Relaxed structures from a DFT study of the Pd3Si-terminated Fe2P-type Pd2Si(0001) / 7 atomic planes of N-terminated rock-salt TiN(111) / Pd3Si-terminated Fe2P-type Pd2Si(0001) junction

They can include metastable forms and reference structures, such as a clean host or a free molecule. Learned potentials proposed many of the starting structures, and made any amorphous part.

The stack (N52Pd128Si61Ti39), relaxed in r2SCAN under constraints:
280
Lattice="11.0694 0 0 -5.5347 9.5864 0 0 0 46" pbc="T T F"
Si 5.106 0.054 6.5
Pd 10.641 0.727 6.5
Pd 2.921 1.316 6.5
Pd 7.291 1.316 6.5
Si -0.429 3.25 6.5
Pd 5.106 3.923 6.5
Pd 1.756 4.511 6.5
Pd 8.456 4.511 6.5
Si 5.106 6.445 6.5
Pd -0.429 7.118 6.5
Pd -3.779 7.707 6.5
Pd 2.921 7.707 6.5
Si 1.416 0.054 8.287
Si 8.796 0.054 8.287
Pd 5.106 1.737 8.287
Pd 1.029 2.408 8.287
Pd 9.183 2.408 8.287
Si 3.261 3.25 8.287
Si 6.951 3.25 8.287
Pd -0.429 4.933 8.287
Pd 3.648 5.604 8.287
Pd 6.563 5.604 8.287
Si -2.274 6.445 8.287
Si 1.416 6.445 8.287
Pd 5.106 8.128 8.287
Pd -1.886 8.799 8.287
Pd 1.029 8.799 8.287
Si 5.106 0.054 10.074
Pd 10.641 0.727 10.074
Pd 2.921 1.316 10.074
Pd 7.291 1.316 10.074
Si -0.429 3.25 10.074
Pd 5.106 3.923 10.074
Pd 1.756 4.511 10.074
Pd 8.456 4.511 10.074
Si 5.106 6.445 10.074
Pd -0.429 7.118 10.074
Pd -3.779 7.707 10.074
Pd 2.921 7.707 10.074
Si 1.424 6.452 11.74
Si 1.421 0.052 11.835
Si 8.782 0.095 11.779
Pd 9.159 2.459 11.849
Si 3.255 3.227 11.812
Si -2.27 6.41 11.789
Pd 5.079 8.145 11.842
Pd 1.027 8.774 11.838
Pd 5.155 1.726 11.877
Pd 1 2.377 11.906
Pd -0.356 4.916 11.85
Pd 3.616 5.634 11.87
Pd -1.871 8.763 11.861
Si 6.935 3.281 12.028
Pd 6.529 5.62 11.952
Pd 2.967 1.297 13.601
Pd 4.868 3.896 13.644
Pd -2.471 4.628 13.585
Pd -0.398 7.077 13.647
Pd -3.872 7.894 13.646
Pd 10.367 0.737 13.684
Pd 7.394 1.148 13.665
Si -0.477 3.241 13.712
Pd 1.803 4.416 13.716
Si 4.989 6.539 13.692
Pd 2.927 7.842 13.712
Si -0.343 9.585 13.654
Pd 6.555 5.569 15.102
Si 1.456 6.423 15.092
Pd 5.183 1.682 15.343
Pd 0.981 2.258 15.328
Si -2.203 6.411 15.303
Si 3.222 3.125 15.424
Pd -1.79 8.792 15.373
Si -4.074 9.574 15.426
Pd 5.026 8.22 15.546
Si 8.707 0.213 15.596
Pd 9.034 2.56 15.57
Pd -0.319 4.882 15.634
Pd 3.63 5.606 15.608
Pd 0.99 8.69 15.719
Si 6.756 3.338 15.936
Pd -3.732 7.592 16.902
Pd -2.712 4.814 17.077
Pd -0.509 1.111 17.425
Pd 7.062 1.356 17.369
Pd 1.435 6.276 17.423
Pd 2.639 0.594 17.481
Pd -1.138 7.141 17.489
Pd 4.302 2.79 17.583
Pd 1.543 3.426 17.613
Pd 5.728 5.171 17.607
Pd 3.165 8.476 17.588
Si -0.876 3.46 17.717
Si -0.464 9.468 17.666
Si 5.25 7.488 17.88
Si 3.378 5.025 17.96
N -1.431 3.89 19.355
N -0.262 9.186 19.422
N 7.413 1.754 19.518
N 0.628 6.196 19.538
N -2.331 6.906 19.488
N 5.683 7.65 19.54
N 2.324 0.268 19.559
N 10.403 1.005 19.557
N 6.561 4.715 19.553
N 3.547 5.412 19.624
N 2.711 8.383 19.616
N 4.422 2.511 19.658
N 1.486 3.233 19.675
Ti -2.786 5.207 20.348
Ti 7.016 0.074 20.431
Ti 1.031 1.476 20.363
Ti 6.158 2.958 20.383
Ti -0.663 7.389 20.387
Ti -3.59 8.127 20.434
Ti 3.977 0.789 20.454
Ti 9.102 2.195 20.468
Ti 0.234 4.475 20.457
Ti 5.343 5.868 20.533
Ti 2.256 6.71 20.479
Ti 4.391 8.937 20.469
Ti 3.158 3.67 20.639
N -1.104 5.669 21.75
N 7.009 6.43 21.745
N 8.685 0.527 21.775
N 5.726 1.263 21.807
N 2.722 1.974 21.833
N -0.263 2.753 21.807
N 7.877 3.475 21.76
N 4.876 4.204 21.831
N 1.882 4.967 21.827
N 4.02 7.151 21.841
N 1.013 7.912 21.794
N -1.93 8.631 21.757
N -4.931 9.365 21.79
Ti -1.542 3.983 22.941
Ti -2.391 6.907 22.947
Ti 2.298 0.315 22.963
Ti 10.409 1.034 22.978
Ti 7.436 1.742 22.975
Ti 4.505 2.498 23.015
Ti 1.41 3.242 23
Ti 6.564 4.711 22.97
Ti 3.545 5.442 23.018
Ti 0.65 6.175 22.989
Ti 5.731 7.652 22.963
Ti 2.753 8.443 22.997
Ti -0.277 9.085 22.962
N 4.016 0.768 24.133
N -2.776 5.189 24.128
N -3.655 8.133 24.106
N 4.441 8.876 24.141
N 7.026 0.027 24.184
N 0.999 1.51 24.17
N 9.115 2.273 24.167
N 6.126 2.958 24.192
N 3.159 3.702 24.166
N 0.159 4.475 24.153
N 5.318 5.907 24.164
N 2.322 6.674 24.172
N -0.658 7.438 24.151
Ti 2.634 1.973 25.431
Ti -1.068 5.768 25.411
Ti 4.082 7.081 25.422
Ti 5.763 1.214 25.507
Ti -0.253 2.736 25.513
Ti 7.798 3.461 25.471
Ti 6.999 6.401 25.549
Ti 1.051 7.884 25.523
Ti -1.93 8.636 25.539
Ti -4.947 9.37 25.519
Ti 8.707 0.566 25.556
Ti 4.873 4.191 25.553
Ti 1.887 4.942 25.616
N 2.294 0.254 26.337
N -2.372 6.933 26.344
N 5.747 7.643 26.349
N 10.383 1.039 26.399
N 7.427 1.763 26.417
N 1.419 3.226 26.396
N 6.558 4.668 26.395
N 3.612 5.406 26.402
N 0.618 6.207 26.393
N -0.215 9.122 26.393
N 4.319 2.397 26.509
N -1.534 4.101 26.489
N 2.869 8.327 26.496
Si 3.956 1.892 28.151
Si -1.729 4.589 28.154
Si 3.429 8.203 28.155
Pd 7.147 3.477 28.261
Pd 5.674 6.9 28.333
Pd 5.84 0.374 28.355
Pd 1.735 0.582 28.353
Pd 9.336 1.014 28.353
Pd 0.545 3.554 28.402
Pd 3.71 4.406 28.378
Pd 1.358 6.785 28.399
Pd -1.779 7.219 28.364
Si -3.649 8.012 29.826
Si 0.17 1.696 30.024
Si 7.444 1.699 30.001
Si 5.482 4.948 29.995
Pd 7.726 5.612 29.978
Pd 2.429 2.584 30.114
Pd 5.228 2.563 30.077
Pd -1.741 3.156 30.097
Si 1.86 4.907 30.114
Pd -0.415 5.629 30.124
Pd 3.62 6.51 30.107
Si -0.007 8.024 30.064
Pd 2.236 8.956 30.096
Pd 5.237 8.953 30.077
Pd -1.811 9.556 30.108
Pd 5.897 6.777 31.837
Pd -1.978 7.364 31.817
Pd 5.898 0.407 31.897
Pd 1.511 0.526 31.881
Pd 9.296 1.013 31.898
Si 3.768 1.682 31.886
Pd 7.126 3.529 31.892
Pd 0.417 3.605 31.893
Pd 3.837 4.259 31.882
Si -1.863 4.858 31.873
Pd 1.47 6.875 31.88
Si 3.746 8.119 31.876
Si 7.437 1.682 33.647
Si 1.868 4.898 33.641
Pd -0.376 5.731 33.635
Pd 3.709 6.412 33.646
Si -3.659 8.052 33.617
Si 0.026 8.08 33.65
Pd -1.826 9.569 33.641
Si 0.069 1.684 33.657
Pd 5.198 2.518 33.671
Pd 2.308 2.553 33.66
Pd -1.782 3.196 33.67
Si 5.555 4.884 33.661
Pd -3.286 5.696 33.662
Pd 2.276 8.922 33.663
Pd 5.205 8.907 33.655
Pd 1.545 0.421 35.444
Pd 5.914 0.421 35.444
Pd 9.264 1.009 35.444
Si 3.73 1.682 35.444
Pd 0.38 3.616 35.444
Pd 7.08 3.616 35.444
Pd 3.73 4.205 35.444
Si -1.805 4.878 35.444
Pd 1.545 6.812 35.444
Pd 5.914 6.812 35.444
Pd -1.805 7.4 35.444
Si 3.73 8.073 35.444
Pd 3.73 -0.001 37.231
Si 0.04 1.682 37.231
Si 7.42 1.682 37.231
Pd 2.272 2.524 37.231
Pd 5.187 2.524 37.231
Pd -1.805 3.195 37.231
Si 1.885 4.878 37.231
Si 5.575 4.878 37.231
Pd -3.262 5.719 37.231
Pd -0.348 5.719 37.231
Pd 3.73 6.39 37.231
Si -3.65 8.073 37.231
Si 0.04 8.073 37.231
Pd 2.272 8.915 37.231
Pd 5.187 8.915 37.231
Pd 1.545 0.421 39.018
Pd 5.914 0.421 39.018
Pd 9.264 1.009 39.018
Si 3.73 1.682 39.018
Pd 0.38 3.616 39.018
Pd 7.08 3.616 39.018
Pd 3.73 4.205 39.018
Si -1.805 4.878 39.018
Pd 1.545 6.812 39.018
Pd 5.914 6.812 39.018
Pd -1.805 7.4 39.018
Si 3.73 8.073 39.018

The stack (N52Pd124Si59Ti39), relaxed in r2SCAN under constraints:
274
Lattice="11.0694 0 0 -5.5347 9.5864 0 0 0 46" pbc="T T F"
Si 7.38 0 6.5
Pd 1.845 0.673 6.5
Pd 5.195 1.261 6.5
Pd 9.564 1.261 6.5
Si 1.845 3.195 6.5
Pd 7.38 3.868 6.5
Pd -0.34 4.457 6.5
Pd 4.03 4.457 6.5
Si -3.69 6.391 6.5
Pd 1.845 7.064 6.5
Pd -1.505 7.652 6.5
Pd 5.195 7.652 6.5
Si 0 0 8.287
Si 3.69 0 8.287
Pd 7.38 1.683 8.287
Pd 0.387 2.354 8.287
Pd 3.302 2.354 8.287
Si -1.845 3.195 8.287
Si 5.535 3.195 8.287
Pd 1.845 4.878 8.287
Pd -2.232 5.549 8.287
Pd 5.922 5.549 8.287
Si 0 6.391 8.287
Si 3.69 6.391 8.287
Pd -3.69 8.074 8.287
Pd 0.387 8.745 8.287
Pd 3.302 8.745 8.287
Si 7.38 0 10.074
Pd 1.845 0.673 10.074
Pd 5.195 1.261 10.074
Pd 9.564 1.261 10.074
Si 1.845 3.195 10.074
Pd 7.38 3.868 10.074
Pd -0.34 4.457 10.074
Pd 4.03 4.457 10.074
Si -3.69 6.391 10.074
Pd 1.845 7.064 10.074
Pd -1.505 7.652 10.074
Pd 5.195 7.652 10.074
Pd 1.897 4.849 11.843
Si 0.03 6.374 11.834
Pd 0.412 8.739 11.847
Si -0.001 0.019 11.883
Pd 7.351 1.69 11.859
Pd 3.289 2.339 11.868
Pd 0.365 2.375 11.891
Si 5.515 3.191 11.873
Si 9.21 3.2 11.881
Pd -2.223 5.541 11.856
Pd 5.925 5.537 11.868
Si 3.704 6.401 11.875
Pd -3.688 8.085 11.863
Pd 3.304 8.763 11.902
Si -1.834 9.579 11.876
Si 7.337 0.038 13.638
Pd -0.235 4.595 13.643
Si -3.664 6.375 13.618
Pd 1.833 6.957 13.629
Pd -1.463 7.667 13.581
Pd 5.216 7.651 13.624
Pd 1.781 0.716 13.661
Pd 5.128 1.202 13.663
Pd 9.463 1.382 13.71
Si 1.868 3.201 13.686
Pd 7.414 3.85 13.671
Pd 4.087 4.374 13.692
Si 11.026 0.027 15.322
Pd -3.618 8.102 15.348
Pd 3.239 8.669 15.322
Pd 0.326 2.451 15.45
Pd -2.203 5.606 15.385
Pd 5.974 5.603 15.436
Pd 0.453 8.666 15.396
Pd 7.261 1.7 15.515
Si 0.084 6.305 15.465
Si 3.72 6.338 15.485
Si -1.773 9.568 15.533
Pd 3.302 2.318 15.558
Si 5.506 3.246 15.574
Si 9.145 3.222 15.6
Pd 1.945 4.727 15.572
Pd 9.49 1.075 17.037
Pd 5.234 7.817 17.029
Pd 1.625 0.638 17.073
Pd -1.361 7.634 17.137
Pd 7.452 4.088 17.202
Pd 4.199 4.501 17.247
Pd -0.42 4.58 17.153
Pd 1.901 6.886 17.152
Pd 5.227 1.025 17.289
Si -3.647 6.68 17.291
Si 1.848 9.376 17.299
Si 1.885 2.952 17.695
N 3.197 2.82 18.931
N 0.571 3.449 18.857
N 1.724 8.738 18.928
N 2.499 5.754 19.043
N -0.454 6.449 19.022
N -3.459 7.083 18.977
N -1.311 9.367 19.034
N 1.258 0.527 19.109
N 9.341 1.313 19.104
N 6.29 2.017 19.07
N 8.507 4.207 19.075
N 5.469 4.938 19.052
N 4.645 7.921 19.075
Ti 2.953 0.969 19.916
Ti 8.026 2.503 19.871
Ti 5.019 3.243 19.922
Ti -0.876 4.743 19.942
Ti 4.195 6.197 19.868
Ti -4.755 8.392 19.932
Ti 5.88 0.331 19.971
Ti -0.036 1.751 19.953
Ti 7.182 5.355 19.982
Ti 1.234 6.925 19.951
Ti -1.7 7.641 19.957
Ti 3.438 9.173 20.024
Ti 2.091 4.077 20.171
N 10.625 0.054 21.274
N 7.613 0.781 21.306
N 4.609 1.533 21.273
N 1.669 2.286 21.325
N -1.279 3.016 21.291
N 6.761 3.711 21.275
N 3.8 4.488 21.293
N 0.789 5.237 21.285
N -2.165 5.95 21.267
N 5.932 6.688 21.301
N 2.931 7.452 21.301
N -0.015 8.178 21.286
N -2.993 8.878 21.285
Ti 8.471 4.244 22.447
Ti 1.207 0.571 22.454
Ti 9.332 1.286 22.469
Ti 6.413 2.053 22.475
Ti 3.397 2.724 22.47
Ti 0.401 3.523 22.489
Ti 5.42 4.976 22.465
Ti 2.525 5.711 22.485
Ti -0.432 6.397 22.488
Ti -3.404 7.162 22.452
Ti 4.657 7.925 22.453
Ti 1.625 8.653 22.48
Ti -1.319 9.393 22.481
N 5.936 0.274 23.643
N -0.027 1.785 23.64
N 7.205 5.458 23.622
N -1.759 7.673 23.627
N -4.712 8.406 23.619
N 3.369 9.15 23.623
N 2.971 1.037 23.651
N 8.042 2.513 23.661
N 5.073 3.264 23.655
N 2.076 4.001 23.695
N -0.881 4.72 23.677
N 4.237 6.193 23.663
N 1.232 6.946 23.683
Ti -1.374 2.991 24.892
Ti 5.941 6.762 24.942
Ti 1.714 2.239 24.95
Ti 6.807 3.709 24.993
Ti 2.964 7.415 24.963
Ti -2.972 8.913 25.008
Ti 10.63 0.062 25.051
Ti 7.639 0.748 25.084
Ti 4.647 1.52 25.06
Ti 3.74 4.483 25.083
Ti 0.822 5.237 25.129
Ti -2.149 5.941 25.06
Ti 0.009 8.155 25.117
N 1.282 0.556 25.835
N 9.346 1.264 25.839
N 4.661 7.932 25.833
N 6.35 2.016 25.86
N 3.37 2.757 25.888
N 8.471 4.227 25.852
N 2.511 5.731 25.923
N -0.472 6.444 25.931
N -3.435 7.194 25.856
N 1.702 8.623 25.928
N -1.299 9.374 25.876
N 0.377 3.437 26.022
N 5.498 5.019 25.991
Pd 2.644 1.424 27.537
Si 0.339 2.799 27.619
Si 5.884 5.396 27.626
Pd -1.853 7.392 27.61
Pd 5.919 7.996 27.629
Pd 2.516 7.388 27.671
Pd 9.33 1.383 27.917
Pd 6.119 1.826 27.91
Pd 8.068 4.281 27.921
Si -3.23 8.784 29.229
Si 4.178 8.803 29.156
Pd 4.493 0.019 29.33
Pd 0.583 0.772 29.306
Pd 4.435 6.397 29.345
Si 4.076 2.355 29.35
Pd 1.904 3.369 29.36
Si -1.541 5.69 29.433
Pd 0.304 7.12 29.363
Pd 1.927 9.511 29.428
Pd -0.937 3.414 29.543
Pd 5.818 3.951 29.529
Si 2.202 5.704 29.457
Pd 7.306 6.497 29.462
Si 7.828 2.406 29.568
Pd 9.422 1.059 31.085
Pd 5.981 1.697 31.126
Pd 5.75 8.201 31.146
Si 0.396 8.774 31.142
Pd 2.681 1.224 31.187
Si 0.515 2.407 31.184
Pd 3.67 4.416 31.242
Pd 8.104 4.392 31.197
Pd 0.537 5.006 31.239
Si 5.855 5.676 31.214
Pd 2.524 7.411 31.228
Pd -1.831 7.619 31.187
Pd 7.427 0.064 32.936
Si 7.795 2.416 32.947
Pd -1.044 3.253 32.915
Pd 5.936 3.923 32.945
Pd 4.517 0.077 32.976
Pd 0.443 0.743 32.975
Si 4.104 2.422 32.973
Pd 1.867 3.253 33.016
Si -1.454 5.612 32.962
Pd -3.69 6.487 32.957
Pd 4.482 6.47 33.017
Pd 0.366 7.151 32.995
Si -3.257 8.826 32.992
Si 4.112 8.825 32.976
Si 2.236 5.628 33.051
Pd 2.598 1.162 34.766
Pd 9.298 1.162 34.766
Pd 5.948 1.75 34.766
Si 0.413 2.423 34.766
Pd 3.763 4.357 34.766
Pd 8.133 4.357 34.766
Pd 0.413 4.946 34.766
Si 5.948 5.619 34.766
Pd -1.771 7.553 34.766
Pd 2.598 7.553 34.766
Pd 5.948 8.141 34.766
Si 0.413 8.814 34.766
Pd 4.491 0.069 36.553
Pd 7.406 0.069 36.553
Pd 0.413 0.74 36.553
Si 4.103 2.423 36.553
Si 7.793 2.423 36.553
Pd -1.044 3.265 36.553
Pd 1.871 3.265 36.553
Pd 5.948 3.936 36.553
Si -1.431 5.619 36.553
Si 2.258 5.619 36.553
Pd -3.664 6.46 36.553
Pd 4.491 6.46 36.553
Pd 0.413 7.131 36.553
Si -3.276 8.814 36.553
Si 4.103 8.814 36.553
Pd 2.598 1.162 38.34
Pd 9.298 1.162 38.34
Pd 5.948 1.75 38.34
Si 0.413 2.423 38.34
Pd 3.763 4.357 38.34
Pd 8.133 4.357 38.34
Pd 0.413 4.946 38.34
Si 5.948 5.619 38.34
Pd -1.771 7.553 38.34
Pd 2.598 7.553 38.34
Pd 5.948 8.141 38.34
Si 0.413 8.814 38.34

The stack (N52Pd124Si59Ti39), relaxed in r2SCAN under constraints:
274
Lattice="11.0694 0 0 -5.5347 9.5864 0 0 0 46" pbc="T T F"
Si 7.38 0 6.5
Pd 1.845 0.673 6.5
Pd 5.195 1.261 6.5
Pd 9.564 1.261 6.5
Si 1.845 3.195 6.5
Pd 7.38 3.868 6.5
Pd -0.34 4.457 6.5
Pd 4.03 4.457 6.5
Si -3.69 6.391 6.5
Pd 1.845 7.064 6.5
Pd -1.505 7.652 6.5
Pd 5.195 7.652 6.5
Si 0 0 8.287
Si 3.69 0 8.287
Pd 7.38 1.683 8.287
Pd 0.387 2.354 8.287
Pd 3.302 2.354 8.287
Si -1.845 3.195 8.287
Si 5.535 3.195 8.287
Pd 1.845 4.878 8.287
Pd -2.232 5.549 8.287
Pd 5.922 5.549 8.287
Si 0 6.391 8.287
Si 3.69 6.391 8.287
Pd -3.69 8.074 8.287
Pd 0.387 8.745 8.287
Pd 3.302 8.745 8.287
Si 7.38 0 10.074
Pd 1.845 0.673 10.074
Pd 5.195 1.261 10.074
Pd 9.564 1.261 10.074
Si 1.845 3.195 10.074
Pd 7.38 3.868 10.074
Pd -0.34 4.457 10.074
Pd 4.03 4.457 10.074
Si -3.69 6.391 10.074
Pd 1.845 7.064 10.074
Pd -1.505 7.652 10.074
Pd 5.195 7.652 10.074
Si 5.545 3.212 11.803
Pd 1.858 4.875 11.821
Pd -2.249 5.519 11.846
Si -0.008 6.374 11.802
Si 3.689 6.402 11.838
Pd 0.389 8.729 11.845
Si 0.014 0.001 11.888
Si 3.69 0.007 11.853
Pd 7.345 1.654 11.896
Pd 0.399 2.361 11.903
Pd 3.324 2.377 11.876
Si 9.224 3.167 11.855
Pd 5.916 5.571 11.873
Pd -3.662 8.077 11.891
Pd 3.295 8.729 11.911
Pd 7.364 3.837 13.611
Pd 3.974 4.532 13.649
Pd -0.259 4.589 13.641
Pd -1.381 7.514 13.637
Pd 1.932 0.717 13.686
Pd 5.05 1.089 13.73
Pd 9.555 1.261 13.655
Si 1.887 3.275 13.675
Si -3.661 6.369 13.666
Pd 1.777 6.955 13.702
Pd 5.265 7.721 13.704
Si 1.754 9.518 13.658
Si 0.048 0.017 15.322
Pd 0.418 2.456 15.34
Si 5.55 3.186 15.262
Si 9.227 3.156 15.339
Pd 3.227 8.691 15.349
Pd 7.338 1.692 15.378
Pd -2.32 5.447 15.41
Pd 5.939 5.487 15.385
Si 3.713 6.388 15.387
Pd -3.549 8.063 15.361
Pd 3.353 2.48 15.547
Si -0.096 6.283 15.518
Pd 0.421 8.614 15.532
Si 3.767 0.019 15.677
Pd 1.841 4.876 15.669
Pd 9.583 1.2 16.931
Pd 5.239 7.79 16.923
Pd 1.757 0.73 16.98
Pd -0.569 4.371 17.143
Pd 5.353 1.197 17.211
Pd -1.492 7.491 17.161
Si 1.934 9.497 17.215
Pd 4.061 5.053 17.337
Si 2.186 3.137 17.647
N 0.888 3.667 18.758
N 1.996 8.955 18.843
N 6.621 2.291 18.941
N 3.521 3.04 18.864
N -2.196 4.487 18.884
N 5.789 5.224 18.888
N -0.128 6.723 18.925
N -3.061 7.431 18.896
N 4.545 0.089 18.991
N 1.587 0.807 19.034
N 9.664 1.564 18.981
N 2.838 5.982 18.978
N 4.984 8.199 18.958
Ti 8.357 2.804 19.716
Ti 5.372 3.53 19.733
Ti 7.55 5.703 19.653
Ti 1.557 7.191 19.74
Ti -4.347 8.631 19.75
Ti 4.546 6.489 19.776
Ti -1.384 7.932 19.839
Ti 6.207 0.614 19.872
Ti 3.288 1.236 19.912
Ti 0.277 2 19.875
Ti -0.566 5.032 19.863
Ti 3.755 9.437 19.899
Ti 2.431 4.35 20.046
N 7.099 4.023 21.13
N -1.826 6.204 21.139
N -0.13 0.32 21.185
N 7.949 1.056 21.174
N 4.948 1.815 21.171
N 1.981 2.555 21.243
N -0.966 3.272 21.166
N 4.138 4.743 21.18
N 1.134 5.483 21.171
N 6.248 6.961 21.178
N 3.273 7.712 21.176
N 0.313 8.437 21.182
N -2.679 9.159 21.199
Ti 6.684 2.245 22.348
Ti -2.296 4.494 22.312
Ti 5.787 5.245 22.318
Ti -0.097 6.662 22.349
Ti -3.04 7.427 22.346
Ti 1.996 8.904 22.348
Ti 4.549 0.09 22.386
Ti 1.524 0.813 22.387
Ti 9.623 1.585 22.356
Ti 3.709 3.012 22.392
Ti 0.734 3.747 22.399
Ti 2.829 6.032 22.385
Ti 4.988 8.221 22.358
N 6.262 0.556 23.519
N 0.292 2.05 23.543
N 8.355 2.788 23.538
N 5.391 3.55 23.54
N -0.564 4.972 23.532
N 7.52 5.729 23.497
N -1.414 7.921 23.535
N -4.377 8.693 23.546
N 3.673 9.406 23.539
N 3.313 1.292 23.58
N 2.408 4.243 23.576
N 4.56 6.481 23.55
N 1.593 7.19 23.569
Ti 0.297 8.346 24.665
Ti -1.059 3.256 24.81
Ti 7.144 4.022 24.84
Ti 6.272 7.059 24.829
Ti 7.938 1.092 24.878
Ti 4.971 1.866 24.908
Ti 2.043 2.52 24.892
Ti 4.102 4.776 24.894
Ti 1.167 5.499 24.906
Ti 3.271 7.683 24.9
Ti -2.644 9.188 24.94
Ti -0.125 0.341 24.95
Ti -1.809 6.22 24.954
N 9.636 1.525 25.728
N 6.665 2.316 25.722
N -2.273 4.502 25.746
N 4.954 8.213 25.749
N 1.624 0.809 25.765
N 3.703 3.056 25.816
N 5.853 5.338 25.837
N 2.855 5.977 25.819
N -0.121 6.664 25.793
N -3.091 7.477 25.766
N 4.72 0.009 25.9
N 0.648 3.683 25.918
N 1.812 8.97 25.979
Si 0.493 9.462 27.141
Si 0.514 3.029 27.544
Si 6.016 5.726 27.531
Pd 2.664 1.786 27.564
Pd -1.819 7.879 27.587
Pd 5.968 8.325 27.639
Pd 3.742 4.749 27.701
Pd 0.446 5.519 27.688
Pd 2.774 7.817 27.685
Pd 9.478 1.747 27.795
Pd 6.278 2.186 27.753
Pd 8.212 4.605 27.8
Si -3.141 9.165 29.236
Si 4.28 9.174 29.243
Pd 4.602 0.502 29.27
Pd 0.625 1.113 29.331
Si 4.14 2.837 29.316
Pd 0.416 7.67 29.279
Pd 7.568 0.367 29.381
Pd 1.909 3.737 29.442
Si -1.367 6.067 29.365
Si 2.276 6.092 29.37
Pd -3.619 6.812 29.398
Pd 4.56 6.786 29.446
Si 7.944 2.792 29.505
Pd -0.878 3.734 29.519
Pd 5.994 4.303 29.481
Pd 9.491 1.442 31.132
Pd -1.737 8.043 31.141
Si 0.491 9.205 31.15
Pd 2.764 1.606 31.172
Pd 6.117 2.102 31.172
Si 0.558 2.775 31.2
Pd 8.22 4.767 31.211
Pd 0.532 5.442 31.212
Si 6.024 6.026 31.215
Pd 2.598 7.809 31.194
Pd 5.989 8.55 31.167
Pd 3.838 4.713 31.252
Pd 7.527 0.438 32.947
Pd -0.945 3.64 32.935
Pd 4.606 0.477 32.969
Pd 0.539 1.123 32.977
Si 4.196 2.822 32.965
Si 7.898 2.794 32.952
Pd 1.949 3.66 32.989
Pd 6.053 4.315 32.974
Si -1.348 6.003 32.962
Si 2.326 6.025 32.998
Pd -3.569 6.868 32.968
Pd 4.578 6.851 32.98
Pd 0.459 7.553 32.99
Si -3.157 9.213 32.96
Si 4.216 9.196 32.954
Pd 2.697 1.552 34.763
Pd 9.397 1.552 34.763
Pd 6.047 2.14 34.763
Si 0.512 2.813 34.763
Pd 3.862 4.747 34.763
Pd 8.231 4.747 34.763
Pd 0.512 5.336 34.763
Si 6.047 6.009 34.763
Pd -1.673 7.943 34.763
Pd 2.697 7.943 34.763
Pd 6.047 8.531 34.763
Si 0.512 9.204 34.763
Pd 4.589 0.459 36.549
Pd 7.504 0.459 36.549
Pd 0.512 1.13 36.549
Si 4.202 2.813 36.549
Si 7.892 2.813 36.549
Pd -0.945 3.655 36.549
Pd 1.97 3.654 36.549
Pd 6.047 4.326 36.549
Si -1.333 6.009 36.549
Si 2.357 6.009 36.549
Pd -3.565 6.85 36.549
Pd 4.589 6.85 36.549
Pd 0.512 7.521 36.549
Si -3.178 9.204 36.549
Si 4.202 9.204 36.549
Pd 2.697 1.552 38.336
Pd 9.397 1.552 38.336
Pd 6.047 2.14 38.336
Si 0.512 2.813 38.336
Pd 3.862 4.747 38.336
Pd 8.231 4.747 38.336
Pd 0.512 5.336 38.336
Si 6.047 6.009 38.336
Pd -1.673 7.943 38.336
Pd 2.697 7.943 38.336
Pd 6.047 8.531 38.336
Si 0.512 9.204 38.336
